Relaxed structures: Pm-3m HoTl(111) on Fm-3m Cu(111)

1 cell of HoTl(111) on 4 of Cu(111), with [01-1] along [10-1]; the film is strained by −4.3% and −4.3% in the plane and +7.8% along its normal. The learned potential PET-MAD placed the film on the substrate, for up to three pairs of terminations. DFT then relaxed up to 6 Å on each side of the interface, with the rest of the substrate held and the rest of the film rigid, and the same atoms of each slab alone.

The interface (24 Cu, 6 Ho and 6 Tl atoms), relaxed in r2SCAN+rVV10:
36
Lattice="5.0479 0 0 -2.5239 4.3716 0 0 0 38.4" pbc="T T F"
Cu 1.262 0.724 6.825
Cu 3.787 0.724 6.825
Cu 0.001 2.909 6.825
Cu 2.525 2.909 6.825
Cu 0 1.452 8.853
Cu 2.524 1.452 8.853
Cu -1.262 3.638 8.853
Cu 1.262 3.638 8.853
Cu 0.005 0.002 10.885
Cu 2.529 0.002 10.885
Cu -1.257 2.188 10.885
Cu 1.267 2.188 10.885
Cu 1.275 0.729 12.945
Cu 3.8 0.728 12.934
Cu 0.014 2.914 12.934
Cu 2.539 2.914 12.935
Cu 0.017 1.458 15.001
Cu 2.557 1.457 14.996
Cu -1.236 3.631 14.996
Cu 1.29 3.638 14.984
Cu 1.3 2.201 17.024
Cu -2.506 4.351 17.025
Cu 0.048 4.357 17.024
Cu -1.229 2.179 17.153
Tl 1.285 0.734 19.253
Ho 1.278 3.652 19.643
Tl -1.255 2.202 21.165
Ho 1.265 0.748 22.303
Tl 1.277 3.656 23.389
Ho -1.258 2.205 24.581
Tl 1.266 0.748 25.742
Ho 1.267 3.663 26.923
Tl -1.259 2.206 28.089
Ho 1.266 0.746 29.328
Tl 1.264 3.661 30.711
Ho -1.261 2.204 31.471

The strained slab of Pm-3m HoTl(111) alone (6 Ho and 6 Tl atoms), relaxed in r2SCAN+rVV10:
12
Lattice="5.0479 0 0 -2.5239 4.3716 0 0 0 25.92" pbc="T T F"
Tl 1.28 0.742 6.782
Ho 1.278 3.658 7.785
Tl -1.248 2.202 8.77
Ho 1.268 0.749 10.165
Tl 1.279 3.657 11.251
Ho -1.253 2.204 12.409
Tl 1.271 0.747 13.57
Ho 1.272 3.661 14.751
Tl -1.253 2.205 15.917
Ho 1.271 0.745 17.156
Tl 1.269 3.66 18.539
Ho -1.255 2.203 19.299

The interface (24 Cu, 6 Ho and 6 Tl atoms), relaxed in r2SCAN+rVV10:
36
Lattice="5.0479 0 0 -2.5239 4.3716 0 0 0 38.4" pbc="T T F"
Cu 1.262 0.724 6.699
Cu 3.787 0.724 6.699
Cu 0.001 2.909 6.699
Cu 2.525 2.909 6.699
Cu 0 1.452 8.727
Cu 2.524 1.452 8.727
Cu -1.262 3.638 8.727
Cu 1.262 3.638 8.727
Cu 0.005 0.002 10.759
Cu 2.529 0.002 10.759
Cu -1.257 2.188 10.759
Cu 1.267 2.188 10.759
Cu 1.27 0.728 12.77
Cu 3.795 0.72 12.821
Cu 0.015 2.917 12.821
Cu 2.524 2.919 12.825
Cu 0.057 1.427 14.821
Cu 2.504 1.426 14.823
Cu -1.242 3.681 14.824
Cu 1.281 3.635 14.995
Cu -1.241 2.176 16.603
Cu 1.287 2.168 17.082
Cu -2.493 4.361 17.079
Cu 0.026 4.359 17.1
Ho -1.217 2.158 19.074
Tl 1.299 0.706 19.797
Ho 1.304 3.616 21.144
Tl -1.224 2.161 22.443
Ho 1.296 0.706 23.519
Tl 1.282 3.628 24.722
Ho -1.242 2.171 25.882
Tl 1.28 0.714 27.093
Ho 1.28 3.627 28.24
Tl -1.245 2.171 29.638
Ho 1.279 0.715 30.666
Tl 1.278 3.631 31.663

The strained slab of Pm-3m HoTl(111) alone (6 Ho and 6 Tl atoms), relaxed in r2SCAN+rVV10:
12
Lattice="5.0479 0 0 -2.5239 4.3716 0 0 0 25.92" pbc="T T F"
Ho -1.244 2.167 6.768
Tl 1.285 0.707 7.441
Ho 1.286 3.621 8.83
Tl -1.239 2.164 10.079
Ho 1.284 0.707 11.184
Tl 1.272 3.629 12.358
Ho -1.252 2.172 13.518
Tl 1.269 0.715 14.729
Ho 1.27 3.628 15.875
Tl 3.792 2.172 17.274
Ho 1.269 0.716 18.302
Tl 1.267 3.632 19.299
